Relaxed structures from a DFT study of the etch step *NbO + *Cl → NbOCl(g) (the Nb is an adatom, and takes Cl from the terrace) on Nb(110) with 0.8 Cl per nm² on its terrace

They can include metastable forms and reference structures, such as a clean host or a free molecule. Learned potentials proposed many of the starting structures, and made any amorphous part.

A slab (1 Cl, 65 Nb and 1 O atoms), relaxed in r2SCAN+rVV10 with the first 32 atoms held:
67
Lattice="11.4108 0 0 -3.8036 10.7582 0 0 0 22.5" pbc="T T F"
Nb 0.951 1.345 6
Nb 3.804 1.345 6
Nb 6.656 1.345 6
Nb 9.509 1.345 6
Nb 0 4.034 6
Nb 2.853 4.034 6
Nb 5.705 4.034 6
Nb 8.558 4.034 6
Nb -0.951 6.724 6
Nb 1.902 6.724 6
Nb 4.755 6.724 6
Nb 7.607 6.724 6
Nb -1.902 9.413 6
Nb 0.951 9.413 6
Nb 3.804 9.413 6
Nb 6.656 9.413 6
Nb 0 0 8.329
Nb 2.853 0 8.329
Nb 5.705 0 8.329
Nb 8.558 0 8.329
Nb -0.951 2.69 8.329
Nb 1.902 2.69 8.329
Nb 4.755 2.69 8.329
Nb 7.607 2.69 8.329
Nb -1.902 5.379 8.329
Nb 0.951 5.379 8.329
Nb 3.804 5.379 8.329
Nb 6.656 5.379 8.329
Nb -2.853 8.069 8.329
Nb 0 8.069 8.329
Nb 2.853 8.069 8.329
Nb 5.705 8.069 8.329
Nb 0.958 1.336 10.632
Nb 9.519 1.321 10.636
Nb 6.652 1.362 10.649
Nb 0.014 4.025 10.632
Nb -0.96 6.719 10.621
Nb 4.744 6.722 10.585
Nb 3.796 1.36 10.699
Nb 2.826 4.038 10.661
Nb 5.715 4.024 10.668
Nb 8.601 4.005 10.671
Nb 7.656 6.704 10.651
Nb 1.851 6.76 10.658
Nb -1.901 9.431 10.676
Nb 0.941 9.439 10.715
Nb 3.766 9.429 10.69
Nb 6.663 9.406 10.681
Nb 3.709 5.441 12.808
Nb 5.733 8.029 12.832
Nb 0.022 0.024 12.935
Nb 8.519 0.029 12.917
Nb 2.798 0.089 12.923
Nb -0.875 2.636 12.908
Nb 7.732 2.552 12.899
Nb 1.88 2.687 12.923
Nb -1.771 5.322 12.924
Nb 6.759 5.258 12.917
Nb 0.869 5.411 12.913
Nb -2.811 8.019 12.926
Nb 5.706 0.111 12.986
Nb -0.127 8.061 12.973
Nb 2.82 8.077 13.028
Nb 4.778 2.858 13.055
O 5.218 4.646 14.229
Nb 4.968 6.654 14.739
Cl 1.144 9.273 14.809

A slab (1 Cl, 65 Nb and 1 O atoms), relaxed in r2SCAN+rVV10 with the first 32 atoms held:
67
Lattice="11.4108 0 0 -3.8036 10.7582 0 0 0 22.5" pbc="T T F"
Nb 0.951 1.345 6
Nb 3.804 1.345 6
Nb 6.656 1.345 6
Nb 9.509 1.345 6
Nb 0 4.034 6
Nb 2.853 4.034 6
Nb 5.705 4.034 6
Nb 8.558 4.034 6
Nb -0.951 6.724 6
Nb 1.902 6.724 6
Nb 4.755 6.724 6
Nb 7.607 6.724 6
Nb -1.902 9.413 6
Nb 0.951 9.413 6
Nb 3.804 9.413 6
Nb 6.656 9.413 6
Nb 0 0 8.329
Nb 2.853 0 8.329
Nb 5.705 0 8.329
Nb 8.558 0 8.329
Nb -0.951 2.69 8.329
Nb 1.902 2.69 8.329
Nb 4.755 2.69 8.329
Nb 7.607 2.69 8.329
Nb -1.902 5.379 8.329
Nb 0.951 5.379 8.329
Nb 3.804 5.379 8.329
Nb 6.656 5.379 8.329
Nb -2.853 8.069 8.329
Nb 0 8.069 8.329
Nb 2.853 8.069 8.329
Nb 5.705 8.069 8.329
Nb 0.977 1.328 10.639
Nb 6.636 1.337 10.643
Nb -0.949 6.738 10.627
Nb 4.74 6.728 10.582
Nb 1.838 6.753 10.629
Nb -1.907 9.425 10.642
Nb 9.534 1.318 10.677
Nb 3.8 1.373 10.67
Nb 0.009 4.01 10.674
Nb 2.828 4.037 10.665
Nb 5.727 4.029 10.691
Nb 8.599 4.003 10.716
Nb 7.653 6.706 10.669
Nb 0.93 9.44 10.658
Nb 3.765 9.436 10.66
Nb 6.662 9.399 10.687
Nb 3.682 5.449 12.798
Nb 2.869 0.041 12.903
Nb 8.515 0.003 12.915
Nb 5.65 0.05 12.934
Nb 7.669 2.491 12.945
Nb 1.913 2.659 12.931
Nb 6.713 5.322 12.945
Nb 0.863 5.422 12.921
Nb -2.808 8.029 12.926
Nb 5.694 8.037 12.851
Nb -0.094 8.132 12.926
Nb 2.745 8.116 12.928
Nb -3.73 10.754 12.938
Nb -0.834 2.602 12.96
Nb -1.769 5.392 12.982
Nb 4.78 2.86 13.06
O 5.189 4.662 14.233
Nb 4.822 6.659 14.74
Cl 8.831 3.796 14.787

A slab (1 Cl, 65 Nb and 1 O atoms), relaxed in r2SCAN+rVV10 with the first 32 atoms held:
67
Lattice="11.4108 0 0 -3.8036 10.7582 0 0 0 22.5" pbc="T T F"
Nb 0.951 1.345 6
Nb 3.804 1.345 6
Nb 6.656 1.345 6
Nb 9.509 1.345 6
Nb 0 4.034 6
Nb 2.853 4.034 6
Nb 5.705 4.034 6
Nb 8.558 4.034 6
Nb -0.951 6.724 6
Nb 1.902 6.724 6
Nb 4.755 6.724 6
Nb 7.607 6.724 6
Nb -1.902 9.413 6
Nb 0.951 9.413 6
Nb 3.804 9.413 6
Nb 6.656 9.413 6
Nb 0 0 8.329
Nb 2.853 0 8.329
Nb 5.705 0 8.329
Nb 8.558 0 8.329
Nb -0.951 2.69 8.329
Nb 1.902 2.69 8.329
Nb 4.755 2.69 8.329
Nb 7.607 2.69 8.329
Nb -1.902 5.379 8.329
Nb 0.951 5.379 8.329
Nb 3.804 5.379 8.329
Nb 6.656 5.379 8.329
Nb -2.853 8.069 8.329
Nb 0 8.069 8.329
Nb 2.853 8.069 8.329
Nb 5.705 8.069 8.329
Nb 9.524 1.326 10.643
Nb 2.837 4.041 10.591
Nb 8.56 4.039 10.641
Nb -0.055 4.055 10.621
Nb 3.825 9.386 10.635
Nb 6.669 9.401 10.628
Nb 0.928 1.344 10.657
Nb 3.816 1.334 10.677
Nb 6.697 1.312 10.668
Nb 5.753 4.018 10.658
Nb 1.863 6.742 10.714
Nb 4.753 6.713 10.687
Nb 7.6 6.739 10.66
Nb -0.974 6.759 10.682
Nb -1.912 9.447 10.685
Nb 0.935 9.415 10.697
Nb 1.784 2.744 12.808
Nb 3.844 5.332 12.842
Nb 4.833 2.601 12.921
Nb 7.731 2.628 12.92
Nb 10.383 2.73 12.932
Nb 6.712 5.318 12.927
Nb 9.4 5.448 12.903
Nb 5.728 8.073 12.929
Nb -2.867 8.153 12.914
Nb 2.025 10.639 12.876
Nb 4.831 10.685 12.909
Nb 7.58 10.757 12.928
Nb 0.833 5.359 12.981
Nb 2.862 8.112 13.011
Nb -0.088 8.157 12.99
Nb 2.85 0.163 13.059
O 3.325 1.972 14.233
Nb 2.932 3.941 14.742
Cl 1.418 7.067 14.865

A slab (1 Cl, 65 Nb and 1 O atoms, net moment 0.7 μB), relaxed in r2SCAN+rVV10 with the first 32 atoms held:
67
Lattice="11.4108 0 0 -3.8036 10.7582 0 0 0 22.5" pbc="T T F"
Nb 0.951 1.345 6
Nb 3.804 1.345 6
Nb 6.656 1.345 6
Nb 9.509 1.345 6
Nb 0 4.034 6
Nb 2.853 4.034 6
Nb 5.705 4.034 6
Nb 8.558 4.034 6
Nb -0.951 6.724 6
Nb 1.902 6.724 6
Nb 4.755 6.724 6
Nb 7.607 6.724 6
Nb -1.902 9.413 6
Nb 0.951 9.413 6
Nb 3.804 9.413 6
Nb 6.656 9.413 6
Nb 0 0 8.329
Nb 2.853 0 8.329
Nb 5.705 0 8.329
Nb 8.558 0 8.329
Nb -0.951 2.69 8.329
Nb 1.902 2.69 8.329
Nb 4.755 2.69 8.329
Nb 7.607 2.69 8.329
Nb -1.902 5.379 8.329
Nb 0.951 5.379 8.329
Nb 3.804 5.379 8.329
Nb 6.656 5.379 8.329
Nb -2.853 8.069 8.329
Nb 0 8.069 8.329
Nb 2.853 8.069 8.329
Nb 5.705 8.069 8.329
Nb 0.959 1.337 10.633
Nb 9.517 1.322 10.636
Nb 6.652 1.359 10.65
Nb 0.011 4.025 10.632
Nb -0.963 6.717 10.622
Nb 4.746 6.723 10.594
Nb 7.652 6.708 10.648
Nb 3.797 1.357 10.696
Nb 2.824 4.035 10.658
Nb 5.714 4.025 10.667
Nb 8.597 4.007 10.67
Nb 1.851 6.758 10.661
Nb -1.9 9.429 10.676
Nb 0.943 9.435 10.717
Nb 3.77 9.424 10.692
Nb 6.663 9.408 10.674
Nb 3.704 5.426 12.807
Nb 5.726 8.025 12.843
Nb 0.014 0.015 12.924
Nb 8.521 0.022 12.913
Nb 2.796 0.083 12.921
Nb -0.881 2.635 12.906
Nb 7.729 2.557 12.892
Nb 1.882 2.681 12.919
Nb -1.78 5.321 12.923
Nb 6.74 5.275 12.921
Nb 0.867 5.408 12.915
Nb -2.824 8.015 12.922
Nb 5.707 0.105 12.986
Nb 4.775 2.843 13.048
Nb -0.129 8.056 12.971
Nb 2.822 8.064 13.042
O 5.222 4.624 14.226
Nb 4.901 6.626 14.774
Cl 1.136 9.273 14.809

A molecule (1 Cl, 1 Nb and 1 O atoms, net moment 2 μB), relaxed in r2SCAN+rVV10:
3
pbc="F F F"
Nb 0.614 0.387 0.14
O 1.049 -1.162 -0.364
Cl -1.663 0.775 0.224

A slab (1 Cl, 65 Nb and 1 O atoms), relaxed in r2SCAN+rVV10 with the first 32 atoms held:
67
Lattice="11.4108 0 0 -3.8036 10.7582 0 0 0 22.5" pbc="T T F"
Nb 0.951 1.345 6
Nb 3.804 1.345 6
Nb 6.656 1.345 6
Nb 9.509 1.345 6
Nb 0 4.034 6
Nb 2.853 4.034 6
Nb 5.705 4.034 6
Nb 8.558 4.034 6
Nb -0.951 6.724 6
Nb 1.902 6.724 6
Nb 4.755 6.724 6
Nb 7.607 6.724 6
Nb -1.902 9.413 6
Nb 0.951 9.413 6
Nb 3.804 9.413 6
Nb 6.656 9.413 6
Nb 0 0 8.329
Nb 2.853 0 8.329
Nb 5.705 0 8.329
Nb 8.558 0 8.329
Nb -0.951 2.69 8.329
Nb 1.902 2.69 8.329
Nb 4.755 2.69 8.329
Nb 7.607 2.69 8.329
Nb -1.902 5.379 8.329
Nb 0.951 5.379 8.329
Nb 3.804 5.379 8.329
Nb 6.656 5.379 8.329
Nb -2.853 8.069 8.329
Nb 0 8.069 8.329
Nb 2.853 8.069 8.329
Nb 5.705 8.069 8.329
Nb 0.015 4.016 10.649
Nb 2.832 4.002 10.623
Nb 5.687 4 10.622
Nb 4.749 6.743 10.637
Nb 7.641 6.773 10.611
Nb 0.958 1.324 10.652
Nb 9.504 1.324 10.672
Nb 3.801 1.355 10.673
Nb 6.661 1.358 10.708
Nb 8.61 4 10.667
Nb -0.954 6.727 10.659
Nb 1.858 6.741 10.685
Nb -1.9 9.42 10.65
Nb 0.95 9.428 10.672
Nb 3.773 9.42 10.696
Nb 6.653 9.414 10.674
Nb 6.8 5.46 12.71
Nb 2.823 0.038 12.915
Nb 5.662 0.015 12.903
Nb -0.913 2.619 12.903
Nb 1.968 2.688 12.897
Nb -1.752 5.318 12.914
Nb 0.833 5.417 12.9
Nb 3.755 5.383 12.866
Nb -0.077 8.137 12.93
Nb -3.762 10.702 12.901
Nb 4.727 10.755 12.888
Nb 7.67 2.656 13.049
Nb 4.789 2.788 13.031
Nb 5.674 7.997 12.995
Nb 2.775 8.087 13.021
Nb 8.554 8.076 12.979
O 4.254 7.046 14.255
Nb 5.464 5.424 14.778
Cl 6.122 3.041 15.307

A slab (1 Cl, 65 Nb and 1 O atoms), relaxed in r2SCAN+rVV10 with the first 32 atoms held:
67
Lattice="11.4108 0 0 -3.8036 10.7582 0 0 0 22.5" pbc="T T F"
Nb 0.951 1.345 6
Nb 3.804 1.345 6
Nb 6.656 1.345 6
Nb 9.509 1.345 6
Nb 0 4.034 6
Nb 2.853 4.034 6
Nb 5.705 4.034 6
Nb 8.558 4.034 6
Nb -0.951 6.724 6
Nb 1.902 6.724 6
Nb 4.755 6.724 6
Nb 7.607 6.724 6
Nb -1.902 9.413 6
Nb 0.951 9.413 6
Nb 3.804 9.413 6
Nb 6.656 9.413 6
Nb 0 0 8.329
Nb 2.853 0 8.329
Nb 5.705 0 8.329
Nb 8.558 0 8.329
Nb -0.951 2.69 8.329
Nb 1.902 2.69 8.329
Nb 4.755 2.69 8.329
Nb 7.607 2.69 8.329
Nb -1.902 5.379 8.329
Nb 0.951 5.379 8.329
Nb 3.804 5.379 8.329
Nb 6.656 5.379 8.329
Nb -2.853 8.069 8.329
Nb 0 8.069 8.329
Nb 2.853 8.069 8.329
Nb 5.705 8.069 8.329
Nb 0.964 1.332 10.632
Nb 9.521 1.314 10.649
Nb 0.01 4.025 10.648
Nb 2.82 4.03 10.648
Nb -0.96 6.73 10.644
Nb 4.742 6.735 10.599
Nb 3.798 1.357 10.676
Nb 6.645 1.35 10.679
Nb 5.711 4.028 10.674
Nb 8.592 4.01 10.679
Nb 7.641 6.713 10.654
Nb 1.842 6.762 10.662
Nb -1.9 9.423 10.653
Nb 0.942 9.436 10.69
Nb 3.764 9.424 10.691
Nb 6.66 9.394 10.675
Nb 3.678 5.416 12.779
Nb 2.814 0.061 12.91
Nb 5.632 0.079 12.944
Nb -0.88 2.631 12.907
Nb 7.732 2.569 12.882
Nb 1.895 2.669 12.917
Nb -1.794 5.324 12.918
Nb 6.704 5.309 12.925
Nb 0.862 5.422 12.905
Nb 5.721 7.996 12.873
Nb 8.571 8.025 12.931
Nb -0.113 8.13 12.923
Nb -3.764 10.735 12.914
Nb 4.725 10.749 12.873
Nb 4.76 2.834 13.051
Nb 2.72 8.14 13.158
O 5.216 4.624 14.224
Nb 4.645 6.542 14.815
Cl 3.023 8.118 15.711

A slab (1 Cl, 65 Nb and 1 O atoms), relaxed in r2SCAN+rVV10 with the first 32 atoms held:
67
Lattice="11.4108 0 0 -3.8036 10.7582 0 0 0 22.5" pbc="T T F"
Nb 0.951 1.345 6
Nb 3.804 1.345 6
Nb 6.656 1.345 6
Nb 9.509 1.345 6
Nb 0 4.034 6
Nb 2.853 4.034 6
Nb 5.705 4.034 6
Nb 8.558 4.034 6
Nb -0.951 6.724 6
Nb 1.902 6.724 6
Nb 4.755 6.724 6
Nb 7.607 6.724 6
Nb -1.902 9.413 6
Nb 0.951 9.413 6
Nb 3.804 9.413 6
Nb 6.656 9.413 6
Nb 0 0 8.329
Nb 2.853 0 8.329
Nb 5.705 0 8.329
Nb 8.558 0 8.329
Nb -0.951 2.69 8.329
Nb 1.902 2.69 8.329
Nb 4.755 2.69 8.329
Nb 7.607 2.69 8.329
Nb -1.902 5.379 8.329
Nb 0.951 5.379 8.329
Nb 3.804 5.379 8.329
Nb 6.656 5.379 8.329
Nb -2.853 8.069 8.329
Nb 0 8.069 8.329
Nb 2.853 8.069 8.329
Nb 5.705 8.069 8.329
Nb 9.516 1.34 10.638
Nb -0.042 3.971 10.588
Nb 4.769 6.745 10.649
Nb 7.589 6.735 10.649
Nb -1.002 6.753 10.648
Nb 1.927 6.77 10.615
Nb 3.822 9.421 10.649
Nb 6.656 9.423 10.641
Nb 0.952 1.337 10.665
Nb 3.812 1.338 10.693
Nb 6.658 1.34 10.654
Nb 2.866 4.027 10.694
Nb 5.728 4.026 10.698
Nb 8.553 4.036 10.653
Nb -1.903 9.426 10.687
Nb 0.941 9.41 10.721
Nb 0.808 5.26 12.635
Nb 2.803 0.008 12.912
Nb 11.356 0.048 12.917
Nb 5.707 0.053 12.894
Nb 4.854 2.626 12.948
Nb 7.667 2.64 12.912
Nb 6.766 5.341 12.923
Nb 9.383 5.453 12.92
Nb 5.707 8.049 12.915
Nb 8.472 8.129 12.932
Nb 4.793 10.731 12.893
Nb -0.937 2.66 12.959
Nb 1.877 2.669 13.026
Nb 3.825 5.443 12.979
Nb 2.876 8.046 12.966
Nb -0.033 8.01 13.08
O 1.479 7.844 14.531
Nb 1.794 5.927 14.767
Cl 3.349 3.745 14.958
